Relaxed point defects in Zr3Al3C5 (P63/mmc)

Each is one defect in a periodic cell, named by the atoms that it adds and removes. Nearby atoms may have rearranged, and its site needn't be the most stable one. Unless it was free, the lattice is the bulk crystal's, which may come from another functional.

One interstitial O atom (Al24C40OZr24), relaxed in LDA with the lattice free:
89
Lattice="3.3137 5.7358 -0.0055 3.3255 -5.7426 -0.0082 0.0572 -0.0062 -27.3945" pbc="T T T"
C 3.409 -3.826 -26.061
C 1.749 -0.955 -26.059
C 5.065 -0.958 -26.067
C 3.405 1.91 -26.063
Zr 3.419 -1.917 -24.824
Zr 1.739 0.962 -24.832
Zr 5.067 0.954 -24.814
Zr 3.4 3.826 -24.841
C 1.737 -2.891 -23.258
C 0.099 0.004 -23.291
C 1.736 2.882 -23.33
C 3.442 0.002 -23.221
Al 3.442 -3.825 -22.6
Al 1.754 -0.961 -22.647
Al 5.126 -0.988 -22.581
Al 3.344 1.941 -22.613
Al 1.723 -2.892 -20.813
Al 3.446 0.006 -20.829
C 1.826 -0.999 -20.696
C 3.381 -3.8 -20.617
Al 0.169 0.008 -20.59
C 3.373 1.911 -20.587
C 5.11 -0.931 -20.53
Al 1.72 2.885 -20.451
O 0.654 0.155 -18.755
Al 1.966 -1.071 -18.709
Al 3.297 -3.771 -18.574
Al 3.366 1.887 -18.558
Al 4.906 -0.958 -18.502
C 4.983 -2.897 -17.886
C 4.971 2.913 -17.817
C 3.321 0.003 -17.749
C 6.47 0.014 -17.579
Zr 4.974 0.963 -16.269
Zr 3.311 3.822 -16.256
Zr 3.297 -1.899 -16.244
Zr 1.65 0.966 -16.238
C 3.323 -3.808 -15.001
C 4.977 -0.956 -15.023
C 1.656 -0.949 -15.002
C 3.302 1.915 -15.012
Zr 4.975 -2.855 -13.655
Zr 3.315 0.007 -13.644
Zr 6.639 0.004 -13.648
Zr 4.973 2.877 -13.646
C 3.325 -1.904 -12.289
C 1.66 0.962 -12.288
C 4.978 0.962 -12.298
C 3.317 3.837 -12.289
Zr 3.328 -3.815 -11.057
Zr 3.321 1.924 -11.056
Zr 4.984 -0.954 -11.039
Zr 1.665 -0.949 -11.031
C 4.988 -2.859 -9.56
C 4.983 2.879 -9.554
C 3.326 0.004 -9.474
C 6.646 0 -9.48
Al 3.331 -1.941 -8.822
Al 1.668 1 -8.831
Al 4.987 0.994 -8.84
Al 3.323 3.798 -8.82
Al 3.337 -5.734 -6.95
Al 3.331 0.006 -6.946
C 3.335 -1.908 -6.834
C 1.672 0.963 -6.837
C 4.992 0.959 -6.844
C 3.329 3.831 -6.832
Al 1.674 -2.862 -6.728
Al 4.994 -2.865 -6.72
Al 4.995 0.928 -4.856
Al 3.336 -1.874 -4.838
Al 1.676 0.929 -4.848
Al 3.335 3.865 -4.837
C 1.68 -2.865 -4.198
C 1.674 2.874 -4.203
C 0.017 0.013 -4.113
C 3.337 0.01 -4.122
Zr 3.345 -3.825 -2.638
Zr 1.682 -0.946 -2.612
Zr 5.002 -0.949 -2.622
Zr 3.34 1.915 -2.635
C 3.345 -1.91 -1.386
C 1.683 0.966 -1.385
C 5.002 0.963 -1.392
C 3.339 3.83 -1.385
Zr 1.691 -2.865 -0.026
Zr 0.024 0.012 -0.021
Zr 3.347 0.007 -0.024
Zr 1.683 2.876 -0.03
